Relaxed structures: amorphous SiO2/HfO2 with an oxide layer of 75% Cs and 25% Ac

Each slab has the added oxide between SiO2 below and HfO2 above. Learned potentials melted, quenched and relaxed it. DFT then relaxed only its middle, for up to 12 steps.

A slab (Ac2Cs6Hf24O102Si24), relaxed in r2SCAN:
158
Lattice="10.5 0 0 0 10.5 0 0 0 31" pbc="T T F"
O 1.194 2.421 5.451
O 9.444 0.815 5.81
O 1.853 4.984 5.833
O 3.773 2.955 5.876
O 1.628 7.661 5.928
O 5.391 8.342 6.085
O 7.312 9.922 6.109
O 5.031 0.62 6.225
Si 2.246 3.444 6.168
O 3.962 6.274 6.155
O 1.341 10.381 6.229
Si 0.433 1.247 6.272
O 9.752 8.802 6.399
Si 2.404 6.354 6.523
O 6.418 5.698 6.656
Si 0.856 8.887 6.667
Si 5.823 9.786 6.698
Si 8.786 10.09 6.662
Si 4.861 2.137 6.783
O 6.269 3.005 6.795
Si 5.295 6.881 6.798
Si 6.443 4.4 7.648
O 0.125 1.775 7.776
O 2.088 3.343 7.767
O 2.34 6.485 8.153
O 4.353 1.982 8.334
O 1.108 8.76 8.264
O 5.719 9.681 8.327
O 8.699 10.322 8.277
O 5.27 7.155 8.4
O 5.158 4.375 8.643
O 7.704 4.504 8.679
Si 0.986 2.712 8.756
Si 1.553 7.498 9.166
Si 5.941 8.342 9.256
O 0.121 3.906 9.403
O 7.562 8.176 9.378
Si 4.453 3.165 9.488
O 0.298 6.628 9.638
Si 8.389 9.551 9.651
O 1.567 1.652 9.807
O 3.167 3.827 10.226
Si 7.808 4.618 10.305
Si 0.148 5.205 10.361
O 2.346 8.065 10.45
O 9.735 9.27 10.51
O 5.267 2.491 10.741
O 5.224 8.362 10.685
O 7.421 10.406 10.66
O 9.155 5.253 10.914
O 7.751 3.116 10.965
O 6.666 5.513 11.017
Si 1.597 1.304 11.359
O 2.596 0.04 11.532
O 1.227 5.003 11.527
Si 6.427 2.734 11.844
Si 2.605 4.099 11.771
Si 2.338 8.957 11.798
O 0.136 0.839 11.92
Si 10.093 9.809 11.997
O 1.983 2.6 12.204
Si 5.132 8.171 12.288
Si 7.242 10.373 12.274
O 0.847 8.888 12.523
O 6.784 1.371 12.695
Si 6.59 5.518 12.702
O 3.577 8.473 12.719
O 6.146 3.902 12.925
O 3.472 4.664 12.905
O 5.482 6.74 12.902
O 6.153 9.326 12.859
O 8.718 9.91 12.88
O 7.849 5.792 13.585
Cs 9.709 3.63 13.692
Cs 3.225 1.689 14.792
Cs 3.299 6.326 15.218
Cs 7.893 8.158 15.668
Cs 6.232 2.321 16.489
O 3.824 10.248 16.87
O 1.888 2.424 16.961
O 5.31 7.516 16.99
O 4.642 4.617 17.095
Cs 9.821 4.967 17.585
Hf 5.077 9.242 17.922
O 6.744 10.447 17.913
Hf 5.797 5.825 18.098
O 7.245 4.229 18.184
O 7.634 7.055 18.305
Ac 1.988 0.454 18.494
Ac 2.759 3.867 18.696
O 4.091 6.148 19.37
O 3.614 8.977 19.387
O 3.617 1.801 19.473
O 0.823 2.348 19.535
O 1.235 5.814 19.644
O 0.953 8.777 19.607
O 6.1 2.115 19.764
Hf 7.209 0.371 19.871
O 6.06 9.028 19.855
Hf 7.396 3.658 20.105
O 6.498 5.642 20.103
Hf 2.452 7.413 20.063
Hf 7.546 7.57 20.204
O 8.572 1.826 20.303
O 8.631 9.444 20.29
O 9.26 4.272 20.599
O 3.842 3.951 21.113
O 9.225 7.116 21.149
Hf 4.618 2.037 21.227
Hf 10.379 2.274 21.168
Hf 10.35 9.008 21.248
Hf 0.08 5.577 21.325
Hf 4.915 5.618 21.38
Hf 4.733 9.199 21.438
O 3.644 0.3 21.631
O 0.542 0.375 21.644
O 3.718 7.376 21.622
O 6.24 0.322 21.713
O 6.315 3.85 21.834
O 1.162 7.399 21.797
O 1.012 3.863 21.875
O 6.291 7.426 21.857
O 5.088 2.119 23.462
O 10.338 2.121 23.46
O 5.086 5.622 23.46
O 10.336 5.622 23.459
O 5.086 9.12 23.459
O 10.337 9.123 23.458
O 2.366 2.114 23.656
O 7.615 2.115 23.657
O 2.365 5.612 23.655
O 7.615 5.613 23.658
O 2.365 9.114 23.656
O 7.615 9.114 23.655
Hf 1.252 0.364 23.945
Hf 6.502 0.363 23.944
Hf 1.252 3.863 23.944
Hf 6.503 3.865 23.945
Hf 1.253 7.364 23.942
Hf 6.502 7.364 23.944
Hf 3.838 2.113 25.046
Hf 9.089 2.114 25.046
Hf 3.837 5.613 25.045
Hf 9.089 5.614 25.044
Hf 3.838 9.112 25.044
Hf 9.088 9.114 25.044
O 5.134 0.365 25.416
O 10.384 0.368 25.418
O 5.133 3.868 25.417
O 10.384 3.869 25.414
O 5.133 7.368 25.417
O 10.384 7.369 25.415
O 2.693 0.363 25.47
O 7.943 0.364 25.468
O 2.692 3.862 25.47
O 7.943 3.863 25.473
O 2.693 7.362 25.468
O 7.944 7.364 25.47

A slab (Ac2Cs6Hf24O102Si24), relaxed in r2SCAN:
158
Lattice="10.5 0 0 0 10.5 0 0 0 30" pbc="T T F"
O 4.05 3.231 5.072
O 6.595 4.036 5.145
O 1.349 4.02 5.324
O 7.47 6.649 5.335
O 6.12 1.372 5.482
O 5.039 7.69 5.49
O 3.249 5.728 5.555
Si 5.555 2.891 5.657
O 9.084 4.483 5.743
O 6.96 9.418 5.692
Si 2.902 4.169 5.805
Si 7.578 5.099 5.909
Si 6.583 7.89 5.971
O 8.576 0.774 6.163
Si 0.034 3.964 6.309
Si 3.808 7.034 6.319
Si 7.029 0.372 6.418
O 2.605 8.134 6.429
O 0.008 2.388 6.697
O 0.534 10.145 6.661
Si 9.966 0.881 6.973
O 5.448 2.96 7.263
Si 1.488 8.949 7.315
O 2.979 3.756 7.396
O 6.995 5.216 7.444
O 0.316 5.029 7.5
O 6.71 7.757 7.596
O 4.504 6.445 7.693
O 0.514 7.755 7.87
O 6.599 0.377 8.042
Si 4.164 3.02 8.22
Si 6.077 6.374 8.163
O 2.411 9.719 8.4
O 9.461 0.794 8.503
Si 0.559 6.25 8.511
O 3.743 1.508 8.629
O 4.711 9.701 9.169
Si 3.408 0.101 9.3
O 1.978 6.174 9.293
Si 6.051 0.043 9.521
O 4.711 3.616 9.621
O 9.871 6.105 9.592
O 6.013 6.255 9.743
O 7.439 3.589 9.818
Si 9.774 0.515 10.074
O 5.904 1.44 10.349
O 6.653 9.359 10.479
O 9.072 9.601 10.484
O 0.787 0.224 10.634
Si 6.024 3.154 10.638
Si 2.167 6.718 10.807
O 3.278 0.386 10.91
O 9.349 1.868 10.857
O 1.827 8.295 10.939
Si 8.391 3.17 11.075
Si 5.263 6.008 11.148
Si 9.91 5.869 11.181
O 3.647 6.323 11.262
O 9.352 4.408 11.582
O 5.522 4.507 11.66
O 0.981 5.971 11.686
Si 1.252 9.595 11.736
O 9.072 7.11 11.79
Si 9.017 8.731 11.862
Si 6.234 8.759 11.922
O 7.161 2.785 12.042
O 5.953 7.166 12.073
Si 3.749 0.119 12.492
O 4.947 9.515 12.482
O 10.392 9.207 12.6
Cs 2.443 3.481 12.683
O 7.667 9.025 12.725
O 2.276 9.961 12.934
O 4.092 1.315 13.44
Cs 7.106 1.03 14.31
Cs 6.083 5.151 14.88
Cs 0.873 7.872 15.123
O 3.274 3.637 15.377
O 4.843 9.567 15.633
O 0.603 5.304 16.037
Ac 3.977 1.295 16.181
O 3.428 6.562 16.203
Cs 10.286 0.65 16.428
O 5.903 2.702 16.412
O 8.651 2.886 16.607
Hf 2.437 4.775 16.625
Hf 4.212 8.26 16.911
O 8.296 5.949 16.985
O 2.51 9.673 16.996
Hf 9.636 4.49 17.194
O 1.22 3.022 17.283
O 6.003 7.924 17.89
Hf 7.022 2.493 17.951
O 5.913 0.619 18.149
O 8.357 0.89 18.645
O 3.043 4.516 18.633
Hf 7.372 6.438 18.742
O 2.884 1.3 18.756
O 8.007 4.221 18.76
O 3.288 8.142 18.8
O 8.43 8.079 18.755
O 0.112 4.688 19.035
Hf 7.182 9.589 18.98
Hf 2.205 9.956 18.986
Hf 1.691 3.026 19.211
O 5.58 3.281 19.391
O 0.348 10.338 19.379
O 5.529 6.196 19.887
Cs 0.355 7.414 20.139
Hf 4.279 4.6 20.276
O 5.716 9.272 20.279
Hf 9.416 0.894 20.392
Ac 4.914 1.149 20.367
O 0.151 2.555 20.399
Hf 9.171 4.197 20.424
Hf 4.346 7.827 20.455
O 8.258 5.986 20.686
O 3.057 2.951 20.846
O 3.022 9.632 20.849
O 8.149 9.905 20.834
O 8.108 2.54 20.92
O 3.099 6.199 20.941
O 9.438 0.933 22.549
O 9.434 7.928 22.545
O 4.19 0.932 22.556
O 4.187 4.428 22.557
O 9.437 4.43 22.552
O 4.185 7.927 22.55
O 6.907 0.928 22.747
O 6.906 4.427 22.749
O 1.653 7.929 22.74
O 6.905 7.928 22.739
O 1.66 0.931 22.75
O 1.657 4.429 22.751
Hf 2.774 2.681 23.041
Hf 8.022 2.678 23.034
Hf 2.771 6.181 23.034
Hf 8.021 6.179 23.028
Hf 2.771 9.678 23.032
Hf 8.021 9.678 23.026
Hf 0.184 0.928 24.137
Hf 5.435 0.926 24.141
Hf 0.182 4.429 24.14
Hf 5.434 4.427 24.142
Hf 0.182 7.929 24.132
Hf 5.434 7.926 24.134
O 4.136 2.681 24.52
O 9.385 2.681 24.512
O 4.135 6.182 24.512
O 9.383 6.184 24.508
O 4.137 9.677 24.507
O 9.386 9.68 24.502
O 1.327 2.679 24.564
O 6.579 2.675 24.561
O 1.326 6.182 24.558
O 6.579 6.179 24.556
O 1.328 9.676 24.557
O 6.58 9.674 24.557

A slab (Ac2Cs6Hf24O102Si24), relaxed in r2SCAN:
158
Lattice="10.5 0 0 0 10.5 0 0 0 30" pbc="T T F"
O 5.556 5.339 5.1
O 2.915 6.08 5.127
O 3.831 10.454 5.14
O 4.749 7.971 5.221
O 6.627 9.704 5.243
O 1.243 9.675 5.374
Si 4.431 6.442 5.606
O 9.223 9.119 5.642
O 7.293 3.114 5.652
Si 5.069 9.499 5.679
O 1.045 4.351 5.761
O 0.517 7.113 5.759
Si 2.395 0.167 5.938
O 1.891 1.73 5.993
Si 1.555 5.878 6.016
O 9.864 2.401 6.064
Si 6.113 4.17 6.099
Si 0.204 8.68 6.151
Si 7.862 9.688 6.32
Si 0.844 2.901 6.497
Si 8.362 2.306 6.63
O 4.822 3.277 6.571
O 8.015 0.734 6.809
O 4.457 6.346 7.22
O 5.171 9.845 7.278
O 6.718 4.893 7.437
O 2.683 10.059 7.425
O 7.599 8.615 7.535
O 1.917 5.953 7.598
O 0.293 8.938 7.758
O 8.348 3.036 8.101
O 0.941 3.118 8.111
Si 4.509 2.993 8.15
O 3.85 1.557 8.35
Si 3.371 5.82 8.283
Si 4.021 10.445 8.26
Si 7.117 3.914 8.681
O 3.652 4.265 8.7
O 5.852 3.02 9.099
Si 7.371 8.673 9.164
Si 10.384 9.484 9.233
O 10.466 0.624 9.268
Si 0.654 2.21 9.527
O 3.823 6.811 9.469
O 6.546 7.293 9.677
O 8.874 8.972 9.679
O 3.97 9.959 9.765
O 7.901 4.733 9.862
O 6.482 9.795 9.942
O 9.993 3.184 10.238
O 10.489 5.904 10.192
O 0.753 8.585 10.308
Si 5.126 7.007 10.401
O 1.845 2.008 10.493
Si 9.419 4.666 10.555
Si 5.137 9.916 10.903
Si 0.662 7.142 11.083
O 4.731 8.307 11.395
O 2.212 6.861 11.578
O 4.767 6.009 11.666
Cs 3.804 3.042 12.013
O 5.235 0.359 12.121
O 9.153 4.815 12.141
Si 3.621 7.061 12.356
O 10.245 7.22 12.412
Cs 9.278 1.131 12.555
Si 9.678 5.907 13.27
O 3.638 7.457 13.839
O 0.504 5.257 13.989
Cs 2.252 10.325 14.217
O 8.54 6.323 14.264
O 2.159 3.09 14.408
Cs 6.37 8.464 14.493
O 9.918 2.947 14.719
Si 0.784 3.846 14.812
Cs 6.46 2.571 14.893
O 8.576 0.631 15.813
O 4.068 1.293 16.059
O 1.107 1.319 16.438
O 1.017 4.145 16.403
Hf 9.801 1.964 16.582
Hf 2.652 2.654 16.586
O 6.675 4.955 16.633
Ac 8.804 6.15 16.713
O 9.438 8.441 16.667
Cs 2.521 6.711 16.769
O 6.21 10.297 16.968
O 3.93 4.154 17.125
Hf 8.163 9.746 17.315
O 7.025 7.772 17.535
O 8.966 3.505 17.619
Hf 4.725 0.717 17.872
Hf 5.623 4.47 18.087
O 9.387 0.604 18.312
O 3.022 1.798 18.377
O 5.668 2.356 18.659
O 10.002 5.782 18.994
O 4.934 6.243 18.974
O 4.375 9.439 19.019
Hf 6.088 8.092 19.195
O 7.484 9.694 19.426
Hf 9.069 4.002 19.529
O 0.042 2.431 19.642
O 7.077 4.324 19.697
Si 9.491 1.215 19.811
O 2.302 5.031 20.09
O 8.135 2.069 20.231
O 7.353 7.418 20.542
O 2.359 7.527 20.493
O 2.082 0.219 20.613
Ac 2.399 2.518 20.568
Hf 6.209 2.544 20.63
Hf 0.65 6.165 20.565
Hf 3.924 6.005 20.683
Hf 3.287 9.321 20.767
O 9.701 0.207 21.035
O 4.995 0.96 21.131
O 4.777 4.107 21.124
Hf 8.383 8.959 21.061
O 10.23 4.475 21.223
O 4.822 7.796 21.204
O 10.032 7.79 21.198
O 1.153 2.46 22.828
O 6.403 2.46 22.826
O 1.155 5.96 22.831
O 6.404 5.961 22.828
O 1.157 9.455 22.833
O 6.405 9.458 22.829
O 3.877 2.468 23.022
O 9.126 2.459 23.021
O 3.875 5.97 23.024
O 9.127 5.963 23.024
O 3.877 9.465 23.024
O 9.128 9.459 23.024
Hf 4.992 0.716 23.31
Hf 10.242 0.71 23.311
Hf 4.992 4.219 23.31
Hf 10.242 4.211 23.311
Hf 4.994 7.717 23.313
Hf 10.246 7.711 23.316
Hf 2.406 2.466 24.412
Hf 7.654 2.459 24.411
Hf 2.406 5.967 24.416
Hf 7.657 5.96 24.413
Hf 2.409 9.464 24.417
Hf 7.658 9.459 24.413
O 1.111 0.716 24.786
O 3.552 0.717 24.835
O 6.359 0.714 24.785
O 8.802 0.71 24.835
O 1.11 4.216 24.786
O 3.553 4.218 24.837
O 6.36 4.215 24.785
O 8.802 4.208 24.834
O 1.115 7.711 24.792
O 3.558 7.718 24.843
O 6.365 7.712 24.787
O 8.806 7.712 24.841

A slab (Ac2Cs6Hf24O102Si24), relaxed in r2SCAN:
158
Lattice="10.5 0 0 0 10.5 0 0 0 30" pbc="T T F"
O 7.792 6.409 5.148
O 9.318 0.576 5.261
O 4.4 3.028 5.338
O 6.5 4.325 5.301
O 5.131 6.697 5.256
O 0.735 9.336 5.285
O 9.634 3.344 5.431
O 1.735 3.892 5.523
O 2.828 7.731 5.545
O 7.236 1.981 5.586
O 10.344 5.91 5.639
Si 6.416 5.857 5.722
Si 8.843 1.992 5.921
Si 5.953 2.95 5.902
O 9.013 8.357 5.901
Si 0.259 4.372 6.042
Si 9.833 9.723 5.997
Si 9.035 6.769 6.103
Si 2.049 9.017 6.143
O 2.794 10.474 6.25
Si 3.193 3.701 6.251
Si 3.943 6.858 6.358
O 3.531 5.275 6.732
O 3.059 2.506 7.373
O 6.294 5.914 7.351
O 9.304 1.963 7.49
O 5.747 2.725 7.491
Si 2.815 0.906 7.603
O 4.352 7.884 7.594
O 1.593 8.544 7.625
O 9.842 10.011 7.597
O 0.318 4.396 7.669
O 8.743 6.346 7.676
Si 10.226 0.905 8.324
O 1.346 0.961 8.293
O 3.918 0.04 8.488
Si 7.461 5.685 8.454
O 7.516 4.09 8.771
Si 4.248 8.966 8.831
Si 6.278 3.058 8.961
O 1.489 6.339 9.077
Si 1.598 7.947 9.116
Si 0.606 4.968 9.18
O 5.655 8.992 9.623
O 9.789 1.087 9.841
O 6.837 1.761 9.777
O 5.06 3.72 9.773
O 6.937 6.382 9.799
O 3.029 8.393 9.778
O 1.441 3.808 9.949
O 0.375 8.651 9.896
O 9.825 5.367 10.122
O 8.234 8.947 10.434
O 3.43 2.116 10.886
Si 6.666 8.989 10.877
Si 9.738 8.765 11.028
Si 2.09 2.989 11.184
Si 4.593 3.521 11.342
Si 9.949 1.189 11.427
Si 6.889 1.481 11.373
Si 6.598 6.104 11.368
Si 9.601 5.753 11.738
O 6.48 10.417 11.686
O 0.807 2.057 11.817
O 5.415 5.085 11.796
O 6.301 7.691 11.833
O 8.451 1.716 11.937
O 9.813 7.417 11.906
O 10.092 10.117 11.933
O 7.977 5.578 12.035
O 5.788 2.495 12.069
O 3.101 4.048 12.072
O 10.452 4.938 12.748
Cs 3.821 6.844 13.697
Cs 3.703 0.629 13.777
Cs 7.554 3.663 14.454
Cs 10.188 8.672 14.761
Cs 1.579 4.28 14.955
O 5.775 1.441 15.811
O 1.77 7.047 15.803
O 4.433 4.561 15.88
O 2.91 2.104 16.316
O 5.514 7.518 16.283
O 2.135 9.74 16.593
Hf 4.777 2.764 16.832
O 8.615 9.671 16.893
Hf 5.16 5.876 17.227
Ac 6.152 9.842 17.185
O 6.507 4.146 17.337
Hf 2.307 7.857 17.402
Hf 2.433 0.79 17.711
Cs 9.887 4.33 17.991
O 3.356 6.215 18.054
O 4.385 1.104 18.217
O 0.866 1.768 18.464
O 8.162 7.256 18.479
O 4.039 8.825 18.461
O 0.607 8.074 18.57
Hf 9.142 8.994 18.59
O 4.451 3.467 18.901
O 7.365 1.981 18.958
Hf 6.631 3.838 19.343
O 5.752 5.819 19.3
O 7.4 9.665 19.368
O 1.101 5.489 19.911
O 2.613 0.277 19.997
O 9.732 10.466 20.033
O 8.032 4.961 20.146
Hf 4.149 1.798 20.228
Hf 7.381 6.818 20.241
Hf 7.777 0.829 20.445
Hf 0.59 1.435 20.393
Ac 3.466 5.269 20.351
Hf 0.616 7.204 20.443
Hf 4.151 9.183 20.35
O 5.418 0.247 20.584
O 9.37 2.358 20.904
O 2.377 2.756 20.908
O 9.225 7.785 20.868
O 2.452 7.938 20.896
O 5.68 7.94 20.93
O 5.742 2.931 20.982
O 0.553 1.389 22.57
O 4.051 1.39 22.57
O 7.551 1.39 22.572
O 0.553 6.64 22.562
O 4.054 6.641 22.562
O 7.555 6.641 22.564
O 0.553 3.916 22.76
O 4.05 3.915 22.757
O 7.552 3.917 22.76
O 0.553 9.167 22.76
O 4.058 9.168 22.759
O 7.556 9.17 22.756
Hf 5.801 2.801 23.049
Hf 2.305 8.053 23.043
Hf 5.806 8.053 23.043
Hf 9.303 8.052 23.046
Hf 2.301 2.798 23.052
Hf 9.302 2.801 23.051
Hf 0.554 5.388 24.147
Hf 4.052 5.388 24.145
Hf 7.553 5.389 24.147
Hf 0.554 0.136 24.154
Hf 4.056 0.136 24.153
Hf 7.555 0.136 24.153
O 2.301 1.429 24.528
O 5.798 1.433 24.526
O 9.305 1.431 24.526
O 2.302 6.681 24.515
O 5.803 6.684 24.517
O 9.306 6.682 24.519
O 2.304 4.239 24.577
O 5.801 4.243 24.571
O 9.302 4.241 24.575
O 2.306 9.486 24.573
O 5.808 9.489 24.575
O 9.302 9.488 24.578

A slab (Ac2Cs6Hf24O102Si24), relaxed in r2SCAN:
158
Lattice="10.5 0 0 0 10.5 0 0 0 30" pbc="T T F"
O 3.676 7.601 5.031
O 5.307 5.463 5.246
O 3.082 10.198 5.165
O 2.122 2.226 5.328
O 2.661 4.949 5.322
O 0.123 4.007 5.523
O 5.762 9.239 5.538
Si 3.829 6.07 5.628
Si 4.127 9.036 5.71
O 0.396 0.261 5.756
O 7.866 4.524 5.78
O 7.292 7.121 5.771
O 8.358 9.813 5.835
Si 1.979 0.696 5.904
O 8.884 2.026 5.881
Si 1.704 3.715 5.884
Si 6.698 5.622 6.127
Si 9.169 3.607 6.205
Si 7.172 8.71 6.204
Si 9.377 0.523 6.333
O 3.804 6.419 7.211
O 4.008 9.13 7.327
O 2.336 0.606 7.498
O 1.901 3.538 7.487
O 6.119 5.39 7.679
O 9.402 3.874 7.79
O 7.287 8.563 7.838
O 9.405 0.626 7.96
O 8.967 6.445 8.074
Si 3.455 10.267 8.322
Si 4.685 5.792 8.402
Si 9.754 5.168 8.695
O 0.86 5.498 8.747
Si 8.414 7.812 8.748
O 4.608 0.813 8.845
Si 2.033 4.341 8.87
O 3.614 4.716 9.029
O 9.572 8.863 9.155
Si 9.537 10.475 9.409
O 2.793 9.494 9.574
O 5.021 6.739 9.666
O 7.744 7.354 10.121
O 8.303 0.586 10.233
O 1.587 3.56 10.204
O 9.308 4.859 10.203
O 0.364 0.298 10.26
Si 4.742 1.17 10.448
O 6.129 1.847 10.809
O 3.526 2.097 10.899
Si 3.241 9.384 11.122
Si 4.8 6.86 11.273
O 4.568 10.284 11.31
Si 7.609 1.516 11.369
Si 2.245 2.861 11.518
O 3.548 7.862 11.52
O 8.253 2.956 11.669
Cs 0.892 6.734 11.674
Si 7.592 7.226 11.713
Si 0.738 0.327 11.841
Si 8.952 4.45 11.776
O 4.493 5.461 11.962
O 6.039 7.563 12.022
O 1.999 9.804 12.064
O 1.214 1.813 12.179
O 7.883 5.698 12.156
O 8.486 8.376 12.412
O 7.557 0.524 12.659
O 2.649 3.858 12.677
O 10.126 4.517 12.796
O 10.073 10.34 12.814
Si 8.552 9.825 13.244
Si 3.729 4.937 13.324
O 2.809 5.995 14.096
O 4.603 4.141 14.405
O 8.35 9.612 14.768
Cs 3.529 8.763 14.988
Cs 10.134 7.028 15.097
Cs 6.142 1.375 15.528
O 2.645 1.527 15.671
Ac 2.597 3.926 15.907
Cs 6.769 5.351 16.178
Cs 9.884 0.965 16.377
O 1.627 7.955 16.909
O 4.258 2.944 17.429
Hf 2.966 1.203 17.547
O 7.907 2.809 17.478
O 4.308 10.225 17.603
O 1.348 2.753 17.703
O 9.434 7.687 17.67
O 6.297 7.792 17.924
Hf 0.813 8.502 18.497
O 1.634 0.021 18.584
Hf 8.055 8.304 18.848
Hf 4.96 8.893 18.955
O 2.795 4.603 19.135
O 6.294 4.695 19.102
O 9.602 9.733 19.115
O 6.685 9.939 19.196
Hf 7.852 3.232 19.286
Hf 4.536 3.497 19.354
O 9.815 4.126 19.365
Hf 1.247 3.269 19.597
O 2.898 8.666 19.578
O 3.181 1.952 19.703
O 6.009 2.232 19.928
O 0.504 6.962 19.898
O 8.12 6.863 20.258
O 8.387 1.619 20.419
O 5.163 7.304 20.384
Hf 2.555 0.089 20.503
O 0.854 1.602 20.66
Ac 2.808 6.478 20.698
Hf 9.819 0.265 20.806
Hf 6.558 0.543 20.822
Hf 9.782 5.61 20.755
Hf 6.363 5.802 20.817
O 4.617 10.146 20.938
O 4.683 4.573 21.23
O 8.019 4.5 21.289
O 1.015 4.575 21.296
O 1.009 9.572 21.32
O 8.083 9.705 21.374
O 2.819 0.42 22.936
O 6.319 0.423 22.93
O 9.81 0.422 22.933
O 2.821 5.672 22.941
O 6.324 5.674 22.942
O 9.813 5.673 22.944
O 2.824 3.143 23.129
O 6.32 3.146 23.134
O 9.819 3.146 23.132
O 2.822 8.393 23.132
O 6.325 8.392 23.135
O 9.821 8.392 23.132
Hf 1.072 4.259 23.421
Hf 4.572 4.259 23.423
Hf 8.07 4.263 23.426
Hf 1.071 9.508 23.417
Hf 4.574 9.507 23.416
Hf 8.072 9.508 23.416
Hf 2.821 1.67 24.519
Hf 6.32 1.668 24.519
Hf 9.818 1.672 24.518
Hf 2.823 6.922 24.524
Hf 6.324 6.921 24.529
Hf 9.821 6.923 24.528
O 1.064 0.375 24.889
O 4.574 0.373 24.889
O 8.067 0.375 24.89
O 1.072 2.816 24.941
O 4.569 2.815 24.948
O 8.07 2.817 24.948
O 1.073 5.625 24.896
O 4.572 5.625 24.898
O 8.069 5.626 24.906
O 1.072 8.068 24.947
O 4.573 8.067 24.946
O 8.075 8.07 24.951

A slab (Ac2Cs6Hf24O102Si24), relaxed in r2SCAN:
158
Lattice="10.5 0 0 0 10.5 0 0 0 31" pbc="T T F"
O 2.317 4.683 5.466
O 10.159 4.002 5.628
O 4.77 3.497 5.66
O 4.715 6.122 5.737
O 7.372 3.883 6.018
Si 3.841 4.795 6.059
O 1.594 2.268 6.24
Si 1.159 3.825 6.255
O 6.919 7.622 6.27
O 6.469 1.469 6.492
Si 6.066 3.047 6.543
O 2.811 0.039 6.612
Si 8.874 3.632 6.58
O 8.157 9.908 6.613
Si 5.41 7.195 6.747
O 4.389 8.449 6.815
O 8.982 2.022 6.873
O 9.612 7.793 7.027
Si 7.846 0.887 7.169
Si 8.081 8.376 7.154
Si 2.26 1.358 7.389
Si 3.17 9.232 7.506
O 3.602 4.779 7.658
O 1.856 8.238 7.672
O 1.033 4.197 7.841
O 8.996 4.578 7.903
O 5.712 3.369 8.114
Si 0.318 7.854 8.148
O 3.384 2.216 8.201
O 5.585 6.609 8.262
O 1.217 0.791 8.491
Si 4.162 3.597 8.6
O 7.567 8.204 8.714
O 7.768 0.681 8.755
Si 10.361 4.846 8.755
O 0.245 6.421 8.921
O 3.718 9.927 8.882
O 10.392 9.069 9.124
Si 6.756 6.96 9.37
Si 0.614 10.402 9.707
O 7.754 5.841 9.929
Si 7.046 0.758 10.208
O 4.118 3.717 10.211
O 9.953 4.312 10.219
O 6.02 1.99 10.348
O 6.188 9.905 10.401
Si 3.366 10.128 10.462
O 1.806 9.756 10.641
O 10.304 0.878 10.678
O 5.919 7.373 10.728
O 3.612 1.152 10.948
Si 4.639 2.395 11.043
Si 8.774 5.139 11.083
O 7.954 0.851 11.517
Si 5.668 8.819 11.456
O 4.068 9.095 11.492
O 9.561 9.127 11.761
Si 9.395 0.184 11.88
O 7.775 4.265 11.982
O 9.579 6.173 11.984
O 3.444 6.19 12.519
O 4.832 2.843 12.594
Ac 0.758 7.691 12.619
Ac 5.924 5.603 12.775
O 6.272 8.724 12.914
O 2.35 3.662 13.073
O 9.701 0.699 13.389
Si 2.743 5.237 13.591
Si 3.669 2.997 13.806
Cs 10.029 3.576 13.913
O 1.509 5.891 14.323
O 7.038 6.771 14.428
O 4.081 4.521 14.451
Si 6.929 8.384 14.462
O 8.392 9.13 14.481
O 0.529 9.163 14.492
Si 9.736 10.11 14.687
O 3.627 1.82 14.812
Cs 6.569 1.236 15.002
O 5.989 9.019 15.56
O 9.572 0.476 16.006
Cs 3.143 9.645 16.081
Cs 3.68 3.413 17.455
Cs 8.689 2.766 17.658
Cs 8.295 8.918 17.687
O 6.038 1.887 18.264
O 10.062 0.092 20.129
Hf 6.001 1.778 20.144
O 10.082 3.547 20.132
O 4.801 3.756 20.1
O 10.072 7.087 20.121
O 4.798 10.408 20.108
O 2.02 0.081 20.212
O 2.037 3.566 20.183
O 7.315 3.681 20.192
O 2.016 7.07 20.216
O 4.82 7.071 20.176
O 7.291 7.087 20.205
O 7.3 10.459 20.183
Hf 0.76 1.81 20.637
Hf 0.739 5.33 20.607
Hf 5.994 5.343 20.636
Hf 0.743 8.832 20.614
Hf 5.96 8.803 20.647
Hf 3.453 0.084 21.663
Hf 8.622 0.106 21.694
O 4.509 1.83 21.723
Hf 8.626 3.541 21.698
Hf 3.459 3.573 21.663
Hf 3.409 7.069 21.703
Hf 8.665 7.079 21.691
O 9.828 1.82 22.004
O 9.793 5.323 21.963
O 9.791 8.831 21.972
O 7.319 1.819 22.09
O 4.551 5.342 22.05
O 4.537 8.805 22.056
O 2.034 1.83 22.179
O 2.017 5.326 22.156
O 7.289 5.338 22.194
O 2.015 8.816 22.161
O 7.28 8.812 22.193
O 3.189 0.073 23.839
O 8.441 0.066 23.847
O 3.187 3.575 23.843
O 8.438 3.572 23.846
O 3.183 7.082 23.841
O 8.435 7.071 23.845
O 0.664 0.074 24.034
O 5.915 0.073 24.039
O 0.662 3.575 24.035
O 5.915 3.573 24.04
O 0.659 7.076 24.034
O 5.91 7.073 24.037
Hf 1.78 1.824 24.324
Hf 7.03 1.823 24.332
Hf 1.776 5.327 24.325
Hf 7.027 5.325 24.331
Hf 1.779 8.825 24.323
Hf 7.028 8.823 24.33
Hf 4.443 0.072 25.424
Hf 9.698 0.07 25.426
Hf 4.443 3.572 25.427
Hf 9.695 3.572 25.427
Hf 4.44 7.075 25.425
Hf 9.693 7.073 25.427
O 0.344 1.822 25.847
O 3.151 1.826 25.796
O 8.404 1.825 25.802
O 0.341 5.324 25.85
O 3.147 5.329 25.796
O 8.401 5.325 25.801
O 0.343 8.824 25.85
O 3.15 8.829 25.796
O 8.401 8.822 25.803
O 5.591 1.823 25.853
O 5.588 5.324 25.853
O 5.591 8.821 25.852
